Relaxed point defects in MgHgS2 (P-4m2)

Each is one defect in a periodic cell, named by the atoms that it adds and removes. Nearby atoms may have rearranged, and its site needn't be the most stable one. Unless it was free, the lattice is the bulk crystal's, which may come from another functional.

Mg in place of one S atom (Hg12Mg13S23, charge +2), relaxed in r2SCAN:
48
Lattice="8.2424 -4.1212 5.7113 4.1212 8.2424 -5.7113 -4.1212 8.2424 5.7113" pbc="T T T"
Hg 3.191 10.284 -3.227
Hg 6.14 6.076 -2.747
Hg 2.111 6.309 -2.702
S 2.094 8.416 -1.4
S 2.132 12.186 -1.41
S 6.083 4.043 -1.256
S 2.02 4.119 -1.289
S 6.064 8.216 -1.312
Mg 0.063 8.329 -0.052
Mg 8.084 8.305 0.048
Mg 0.114 12.271 -0.035
Mg 4.065 12.38 0.027
Mg 8.109 4.04 0.05
Mg 4.038 4.146 0.066
Mg 10.294 6.189 0.085
Mg 4.016 8.256 0.052
S 8.212 6.181 1.263
S 3.963 2.049 1.367
S 8.29 2.017 1.4
S 4.17 6.201 1.372
S -0.005 6.352 1.405
S -0.007 10.294 1.362
S 4.064 10.33 1.381
S -0.012 14.259 1.404
Hg 6.133 2.278 2.605
Hg 6.173 10.059 2.654
Hg 2.114 6.283 2.83
Hg 1.995 10.236 2.919
Hg -2.011 10.3 2.911
Hg -2.023 6.048 2.992
Hg 6.182 6.188 2.97
Hg 2.194 2.114 3.174
S 6.134 -0.065 4.442
S 6.196 4.071 4.385
S 2.032 4.232 4.439
S -2.077 8.237 4.418
S 6.238 8.276 4.419
S 2.05 8.233 4.487
S 6.168 12.433 4.461
Mg 8.225 0.481 5.536
Mg 8.259 11.934 5.586
Mg 4.136 4.136 5.717
Mg -0.039 8.222 5.749
Mg 4.153 8.256 5.718
S 4.217 6.19 7.034
S 4.174 2.105 7.075
S -0.095 6.18 7.094
Hg 2.085 6.165 8.259

Mg in place of one S atom (Hg12Mg13S23, charge +4), relaxed in r2SCAN:
48
Lattice="8.2424 -4.1212 5.7113 4.1212 8.2424 -5.7113 -4.1212 8.2424 5.7113" pbc="T T T"
Hg 2.216 6.136 -2.976
Hg 6.308 6.11 -2.668
Hg 1.637 10.284 -2.248
S 2.106 4.136 -1.348
S 2.01 8.093 -1.274
S 2.043 12.478 -1.302
S 6.157 4.09 -1.204
S 6.14 8.212 -1.24
Mg 8.21 3.983 0.048
Mg 4.114 12.347 0.004
Mg 4.076 4.171 0.059
Mg 4.061 8.268 0.052
Mg 8.168 8.322 0.1
Mg 0.012 8.259 0.156
Mg 0.07 12.356 0.169
S 3.984 2.05 1.31
S 8.424 6.153 1.334
S 3.993 10.324 1.349
S 8.27 1.994 1.418
S 0.095 6.156 1.357
S 4.244 6.215 1.373
S 0.057 10.303 1.394
S 0.154 14.443 1.394
Hg 6.091 2.376 2.558
Hg 6.072 9.998 2.588
Hg -1.952 6.22 2.747
Hg 2.191 6.253 2.841
Hg -1.982 10.319 2.898
Hg 2.014 10.275 3.029
Hg 5.971 6.199 3.182
Hg 2.47 2.075 3.287
S -2 8.242 4.338
S 6.115 -0.061 4.363
S 6.228 4.04 4.441
S 2.065 4.21 4.424
S 6.173 12.426 4.365
S 2.075 8.2 4.459
S 6.282 8.334 4.461
Mg 8.239 0.793 5.054
Mg 8.282 11.596 5.116
Mg 6.221 -2.06 5.609
Mg 4.126 4.142 5.741
Mg -0.008 8.203 5.719
Mg 4.15 8.257 5.706
S -0.096 6.159 7.037
S 4.279 6.204 7.015
S 4.13 2.118 7.106
Hg 2.1 6.194 8.093

Mg in place of one S atom (Hg12Mg13S23, charge +3, atomic moments summing to 0.5 μB), relaxed in r2SCAN:
48
Lattice="8.2424 -4.1212 5.7113 4.1212 8.2424 -5.7113 -4.1212 8.2424 5.7113" pbc="T T T"
Hg 2.172 6.177 -2.862
Hg 6.248 6.071 -2.75
Hg 2.338 10.286 -2.787
S 2.072 4.096 -1.328
S 2.06 8.206 -1.331
S 6.106 8.193 -1.298
S 2.095 12.382 -1.346
S 6.114 4.065 -1.248
Mg 8.139 4.023 0.049
Mg 0.027 8.321 0.02
Mg 4.059 8.259 0.044
Mg 0.071 12.293 0.025
Mg 4.11 12.376 0.017
Mg 4.06 4.147 0.059
Mg 8.106 8.295 0.081
Mg 10.372 6.185 0.171
S 3.982 2.045 1.349
S 8.21 6.16 1.318
S 4.038 10.33 1.349
S 8.279 2.008 1.404
S 4.196 6.202 1.357
S 0.057 6.294 1.37
S 0.035 10.304 1.363
S 0.08 14.314 1.384
Hg 6.118 2.316 2.597
Hg 6.119 10.042 2.633
Hg -1.985 6.169 2.837
Hg 2.164 6.282 2.831
Hg -2.008 10.306 2.842
Hg 6.087 6.186 3.044
Hg 2.015 10.257 2.956
Hg 2.386 2.091 3.289
S 6.194 4.057 4.417
S 2.056 4.234 4.421
S -2.022 8.261 4.365
S 6.233 8.302 4.433
S 6.128 -0.097 4.471
S 2.056 8.226 4.461
S 6.172 12.468 4.474
Mg 8.25 0.67 5.269
Mg 8.289 11.732 5.315
Mg 4.123 4.155 5.738
Mg -0.018 8.214 5.738
Mg 4.133 8.257 5.71
S 4.209 6.207 7.03
S 4.14 2.112 7.081
S -0.052 6.174 7.067
Hg 2.094 6.187 8.294

Hg in place of one S atom (Hg13Mg12S23, charge -2), relaxed in r2SCAN:
48
Lattice="8.2424 -4.1212 5.7113 4.1212 8.2424 -5.7113 -4.1212 8.2424 5.7113" pbc="T T T"
Hg 6.169 6.389 -2.724
Hg 3.378 10.172 -2.234
S 2.146 4.25 -1.535
S 6.106 4.168 -1.317
S 6.161 8.33 -1.218
S 1.974 8.014 -1.094
S 1.977 12.452 -1.098
Mg 8.203 4.129 -0.061
Mg 0.198 4.435 -0.135
Mg 4.033 4.06 0.029
Mg 4.114 8.065 0.04
Mg 8.228 8.159 -0.008
Mg 4.082 12.396 0.103
S 4.012 2.019 1.35
S 8.171 2.069 1.266
S 8.451 6.121 1.325
S 3.968 10.205 1.289
S -0.004 14.475 1.324
S 4.133 6.065 1.449
S -0.038 6.318 1.413
S -0.037 10.342 1.367
Hg 1.439 3.074 1.913
Hg 6.097 10.023 2.62
Hg 10.247 2.333 2.699
Hg 6.374 6.094 2.715
Hg 6.03 2.083 2.786
Hg -2.038 5.938 2.878
Hg -2.098 10.32 2.915
Hg 2.008 10.335 2.942
Hg 2.066 6.089 2.995
S 6.024 12.143 4.122
S -2.048 8.212 4.318
S 6.256 0.046 4.407
S 6.159 4.105 4.392
S 2.004 8.247 4.422
S 6.149 8.159 4.373
S 2.043 4.142 4.593
Mg 8.161 12.009 5.296
Mg 4.124 4.1 5.744
Mg 4.088 8.232 5.692
Mg 8.158 4.192 5.763
Mg -0.056 8.236 5.761
Mg 8.15 8.268 5.783
Hg 7.174 -2.239 6.372
S 4.155 1.998 7.032
S 4.126 6.186 7.046
S -0.03 6.216 7.14
Hg 2.087 6.181 8.609

Hg in place of one S atom (Hg13Mg12S23, charge -4), relaxed in r2SCAN:
48
Lattice="8.2424 -4.1212 5.7113 4.1212 8.2424 -5.7113 -4.1212 8.2424 5.7113" pbc="T T T"
Hg 3.108 9.587 -3.198
Hg 6.246 6.474 -2.862
S 2.356 4.115 -1.508
S 1.974 11.994 -1.452
S 6.216 4.176 -1.357
S 6.084 8.28 -1.206
S 1.795 7.604 -0.957
Mg 3.982 12.166 -0.105
Mg 4.24 3.978 0.049
Mg 8.264 4.135 -0.025
Mg 0.851 5.384 -0.047
Mg 4.026 7.951 0.034
S 0.065 14.379 1.215
S 8.157 2.083 1.348
S 8.435 6.152 1.333
S 3.945 10.092 1.251
S 4.107 1.913 1.352
S -0.119 10.403 1.417
S 4.133 5.976 1.488
Hg 1.399 3.151 1.803
S 0.088 6.628 1.918
Hg 10.336 2.062 2.582
Hg 6.051 10.102 2.717
Hg 6.445 6.044 2.79
Hg 5.987 1.762 2.917
Hg 1.969 10.355 2.873
Hg 2.232 6.08 3.328
Hg 5.231 -1.647 3.471
S 6.053 12.054 4.259
S 6.152 8.128 4.386
S -2.115 8.153 4.366
S 6.057 4.193 4.476
S 2.121 8.343 4.495
S 2.056 3.943 4.58
S 6.705 0.914 5.084
Hg 7.645 -1.646 5.284
Mg 8.097 12.225 5.513
Mg 4.228 -0.075 5.602
Mg 8.255 8.183 5.623
Mg -0.034 8.154 5.665
Mg 4.173 8.23 5.804
Mg 4.061 4.178 5.885
Mg 8.014 4.218 5.896
S -0.247 6.024 6.756
S 4.075 1.983 7.06
S 3.87 6.249 7.153
Hg 6.122 1.722 8.62
Hg 5.864 6.072 8.604

Hg in place of one S atom (Hg13Mg12S23, charge +1, atomic moments summing to 0.6 μB), relaxed in r2SCAN:
48
Lattice="8.2424 -4.1212 5.7113 4.1212 8.2424 -5.7113 -4.1212 8.2424 5.7113" pbc="T T T"
Hg 2.088 6.233 -2.861
Hg 6.261 6.149 -2.842
S 2.103 4.108 -1.369
S 6.183 4.115 -1.327
S 6.164 8.236 -1.331
S 2.009 12.402 -1.267
S 1.999 8.174 -1.239
Mg 8.225 4.121 0.014
Mg 4.132 4.151 -0.013
Mg 4.088 8.246 0.004
Mg 8.215 8.23 0.042
Mg -0.031 12.356 0.046
Mg 4.084 12.353 -0.002
S 4.222 2.058 1.265
S 8.279 2.057 1.318
S 4.119 6.185 1.317
S 8.134 6.171 1.313
S 0 10.303 1.341
S 4.091 10.302 1.313
Hg 0.121 2.086 1.395
S -0.027 6.186 1.374
S 0.034 14.417 1.366
Hg 2.096 6.225 2.83
Hg 6.122 10.27 2.825
Hg 6.265 2.095 2.852
Hg 10.155 6.149 2.923
Hg 6.135 6.186 2.899
Hg 2.051 10.304 2.868
Hg 2.525 2.078 3.065
S -2.031 8.26 4.341
S 6.137 -0.015 4.378
S 6.153 4.108 4.409
S 2.037 4.153 4.385
S 2.059 8.241 4.381
S 6.179 8.26 4.4
S 6.143 12.383 4.359
Mg 8.259 0.376 5.405
Mg 8.246 11.985 5.4
Mg 4.097 4.129 5.729
Mg 0.004 8.214 5.688
Mg 4.113 8.255 5.693
Mg 8.19 4.125 5.767
S 4.088 2.067 7.037
S 0.013 6.177 7.017
S 4.117 6.197 7.013
Hg 2.077 6.19 8.516
Hg 6.164 6.188 8.507
Hg 6.131 2.007 8.568

Hg in place of one S atom (Hg13Mg12S23, charge -1, atomic moments summing to 0.6 μB), relaxed in r2SCAN:
48
Lattice="8.2424 -4.1212 5.7113 4.1212 8.2424 -5.7113 -4.1212 8.2424 5.7113" pbc="T T T"
Hg 6.144 6.364 -2.721
Hg 3.033 10.335 -2.317
S 2.099 4.173 -1.385
S 6.11 4.154 -1.374
S 6.138 8.433 -1.361
S 2.059 8.139 -1.224
S 2.053 12.49 -1.133
Mg 8.17 4.129 -0.078
Mg 8.185 8.238 -0.082
Mg 4.102 4.124 0.023
Mg 0.142 4.159 0.009
Mg 4.161 8.144 0.017
Mg 0.001 8.205 0.038
S 8.283 6.18 1.243
S 8.188 2.093 1.286
S -0.007 10.273 1.332
S 4.033 10.263 1.272
S -0.003 14.426 1.317
S 3.983 2.1 1.358
S 4.136 6.142 1.405
S 0.06 6.164 1.384
Hg 1.457 2.443 2.285
Hg 6.139 10.052 2.651
Hg 6.054 2.105 2.782
Hg 10.253 2.16 2.767
Hg -2.015 6.076 2.842
Hg 6.301 6.097 2.823
Hg -2.048 10.331 2.876
Hg 2.049 10.3 2.884
Hg 2.111 6.099 3.01
S 6.043 12.171 4.149
S -2.049 8.234 4.344
S 6.234 0.072 4.392
S 6.2 4.1 4.427
S 6.171 8.184 4.389
S 2.023 8.269 4.43
S 2.077 4.144 4.561
Mg 8.171 12.043 5.364
Mg 4.105 8.261 5.706
Mg 4.145 4.135 5.755
Mg 0.03 4.223 5.839
Mg 8.199 8.217 5.76
Mg -0.037 8.295 5.764
Hg 6.855 -2.24 6.251
S 4.172 2.026 7.024
S 4.146 6.215 7.058
S -0.03 6.277 7.139
Hg 2.083 6.217 8.572

Hg in place of one S atom (Hg13Mg12S23, charge -3, atomic moments summing to 0.6 μB), relaxed in r2SCAN:
48
Lattice="8.2424 -4.1212 5.7113 4.1212 8.2424 -5.7113 -4.1212 8.2424 5.7113" pbc="T T T"
Hg 2.988 9.568 -3.198
Hg 6.272 6.389 -2.653
S 2.224 4.116 -1.486
S 2.021 12.028 -1.38
S 6.168 4.135 -1.3
S 6.13 8.362 -1.211
S 1.789 7.572 -0.956
Mg 0.584 5.344 -0.154
Mg 4.13 4.035 0.047
Mg 8.213 4.126 0.022
Mg 4.03 8.019 -0.007
Mg 0.039 12.328 -0.05
Mg 4.013 12.266 -0.025
S 8.423 6.196 1.269
S 3.94 10.142 1.256
S 0.138 14.355 1.312
S 3.99 1.997 1.363
S 8.156 2.059 1.357
S -0.086 10.424 1.448
S 4.139 6.05 1.463
Hg 1.245 3.152 1.847
S -0.025 6.609 1.814
Hg 10.36 2.066 2.577
Hg 6.416 6.089 2.736
Hg 5.99 10.087 2.729
Hg 5.966 1.932 2.818
Hg 1.985 10.294 2.919
Hg 2.162 6.094 3.158
S 6.141 4.162 4.39
S 6.201 8.133 4.38
S 6.034 11.989 4.366
S -2.11 8.105 4.457
S 2.086 8.295 4.518
S 2.035 4.034 4.578
S 6.434 0.717 4.936
Hg 7.615 -1.694 5.301
Mg 8.107 12.192 5.632
Mg 4.133 0.059 5.746
Mg 4.189 8.25 5.746
Mg 4.121 4.115 5.757
Mg -0.038 8.212 5.756
Mg 8.059 4.292 5.87
S -0.18 6.102 6.965
S 4.138 6.188 7.014
S 4.053 2.081 7.148
Hg 1.885 6.197 8.634
Hg 6.092 1.721 8.675
Hg 5.997 6.004 8.695

One interstitial Mg atom (Hg24Mg25S48, charge +2), relaxed in r2SCAN:
97
Lattice="8.2424 0 -11.4225 4.1212 12.3636 -5.7113 8.2424 4.1212 11.4225" pbc="T T T"
S 10.296 12.343 -12.75
S 14.399 12.278 -12.769
S 10.284 8.243 -12.714
Mg 12.377 8.263 -11.434
Mg 12.355 12.367 -11.421
S 8.261 2.067 -10.139
S 8.197 6.245 -10.09
S 12.392 6.226 -10.099
S 8.262 10.326 -10.083
S 12.36 10.312 -10.116
S 16.451 14.422 -10.138
Hg 10.3 6.253 -8.666
Hg 10.358 10.268 -8.552
Hg 14.412 10.323 -8.575
Hg 10.306 2.063 -8.284
S 10.303 4.21 -7.057
S 10.328 12.35 -7.058
S 6.196 4.152 -7.046
S 10.321 8.228 -7.04
S 6.173 8.263 -7.016
S 14.434 8.272 -7.03
S 6.166 12.394 -7.007
S 14.405 12.373 -7.049
Mg 4.14 4.133 -5.709
Mg 8.253 4.131 -5.715
Mg 12.358 4.136 -5.711
Mg 8.265 8.23 -5.731
Mg 12.378 8.234 -5.708
Mg 8.319 12.273 -5.721
Mg 16.439 12.34 -5.711
Mg 12.363 12.35 -5.716
Mg 20.5 16.395 -5.714
S 4.206 2.064 -4.396
S 8.249 2.068 -4.42
S 4.165 6.176 -4.372
S 8.255 6.184 -4.404
S 12.362 6.182 -4.384
S 4.072 10.259 -4.378
S 8.264 10.263 -4.389
S 12.366 10.302 -4.395
S 16.442 10.293 -4.357
S 12.348 14.432 -4.417
S 16.449 14.403 -4.382
Hg 6.175 10.236 -2.957
Hg 18.551 10.56 -3.031
Hg 10.293 2.067 -2.861
Hg 10.303 6.165 -2.856
Hg 10.333 10.225 -2.865
Hg 18.489 14.408 -2.862
Hg 14.404 14.458 -2.853
Hg 6.268 2.061 -2.808
Hg 6.256 6.217 -2.837
Hg 14.325 6.182 -2.759
Hg 14.367 10.364 -2.809
Hg 10.538 14.421 -2.689
S 10.253 12.327 -1.35
S 2.055 4.099 -1.294
S 6.213 4.138 -1.345
S 10.292 4.114 -1.33
S 14.368 4.081 -1.335
S 10.295 8.219 -1.316
S 6.184 8.262 -1.331
S 14.375 8.275 -1.319
S 14.367 12.411 -1.298
Mg 2.047 2.064 -0.013
Mg 8.247 4.146 -0.005
Mg 12.333 4.093 0.002
Mg 4.206 4.214 -0.005
Mg 8.238 8.262 -0.003
Mg 12.338 8.274 0.017
Mg 16.392 8.349 0.002
Mg 8.208 12.351 -0.003
Mg 12.29 12.375 0.008
Mg 16.441 12.403 -0.01
S 4.076 2.06 1.278
S 8.252 6.198 1.314
S 12.347 6.18 1.297
S 8.231 10.307 1.326
S 12.315 10.326 1.342
S 12.284 14.449 1.324
Hg 14.386 14.186 2.658
Hg 6.219 6.259 2.849
Hg 14.362 10.332 2.844
Hg 10.28 6.189 2.86
Hg 10.249 10.274 2.885
Hg 10.203 14.358 2.871
Hg 14.166 6.185 3.004
S 10.285 4.14 4.407
S 6.16 4.161 4.363
S 10.313 8.226 4.42
S 10.271 12.336 4.413
Mg 12.353 4.121 5.709
Mg 8.21 4.15 5.708
Mg 8.241 8.246 5.718
Mg 12.342 12.343 5.703
S 8.144 6.192 7.056
Hg 10.302 6.182 8.264

One Hg vacancy (Hg23Mg24S48, charge -2), relaxed in r2SCAN:
95
Lattice="8.2424 0 -11.4225 4.1212 12.3636 -5.7113 8.2424 4.1212 11.4225" pbc="T T T"
Hg 10.354 10.343 -14.275
S 10.307 8.254 -12.758
S 10.306 12.396 -12.752
S 14.422 12.537 -12.761
Mg 12.417 12.37 -11.472
Mg 8.256 0.06 -11.366
Mg 8.251 4.066 -11.373
Mg 8.252 8.227 -11.417
Mg 12.37 8.233 -11.419
S 8.429 2.065 -10.079
S 8.277 6.181 -10.102
S 12.332 6.182 -10.1
S 8.25 10.304 -10.116
S 12.351 10.306 -10.106
S 16.492 14.421 -10.092
Hg 6.416 2.059 -8.695
Hg 6.233 6.144 -8.564
Hg 6.191 10.314 -8.568
Hg 14.41 10.299 -8.586
Hg 10.306 10.267 -8.544
Hg 10.308 5.942 -8.447
S 10.3 8.201 -7.051
S 10.305 3.942 -7.048
S 6.188 4.091 -7.041
S 6.189 8.232 -7.047
S 14.418 8.233 -7.044
S 6.182 12.354 -7.042
S 10.291 12.351 -7.028
S 14.418 12.362 -7.035
Mg 8.299 4.115 -5.76
Mg 12.306 4.115 -5.756
Mg 4.136 0.006 -5.729
Mg 4.141 4.118 -5.728
Mg 12.347 8.238 -5.721
Mg 4.14 8.26 -5.701
Mg 8.253 8.251 -5.71
Mg 8.233 12.418 -5.657
Mg 12.352 12.374 -5.705
Mg 16.483 12.373 -5.713
S 4.124 2.062 -4.39
S 8.228 2.061 -4.379
S 4.134 6.182 -4.399
S 8.236 6.179 -4.394
S 12.369 6.18 -4.386
S 4.156 10.306 -4.385
S 8.211 10.299 -4.387
S 12.351 10.301 -4.387
S 16.483 10.307 -4.396
S 12.327 14.424 -4.371
S 16.492 14.427 -4.378
Hg 10.296 2.062 -2.885
Hg 10.294 6.184 -2.871
Hg 10.256 10.342 -2.859
Hg 14.414 10.292 -2.857
Hg 14.393 14.423 -2.879
Hg 2.073 2.057 -2.836
Hg 6.196 2.059 -2.837
Hg 2.08 6.172 -2.85
Hg 6.196 6.211 -2.83
Hg 14.422 6.176 -2.845
Hg 6.191 10.531 -2.729
S 2.061 4.128 -1.333
S 6.174 4.13 -1.315
S 10.3 4.121 -1.321
S 14.434 4.119 -1.308
S 10.3 8.248 -1.33
S 14.428 8.244 -1.318
S 6.178 8.276 -1.335
S 10.297 12.389 -1.328
S 14.429 12.364 -1.327
Mg 8.235 4.113 0.01
Mg 12.364 4.132 0.008
Mg 8.228 8.241 -0.008
Mg 12.36 8.234 0.003
Mg 8.183 12.368 -0.049
Mg 12.349 12.359 -0.018
Mg 4.113 4.064 0.052
S 3.935 2.06 1.344
S 8.235 6.184 1.332
S 12.397 6.185 1.338
S 8.246 10.303 1.324
S 12.378 10.304 1.325
S 12.365 14.417 1.315
Hg 5.944 2.06 2.732
Hg 6.136 6.136 2.849
Hg 10.333 6.179 2.829
Hg 10.307 10.308 2.848
Hg 10.292 14.437 2.852
S 6.176 4.092 4.384
S 10.301 4.122 4.386
S 10.301 8.238 4.388
S 10.313 12.362 4.396
Mg 8.225 4.115 5.695
Mg 8.235 8.24 5.706
S 8.244 6.178 7.03
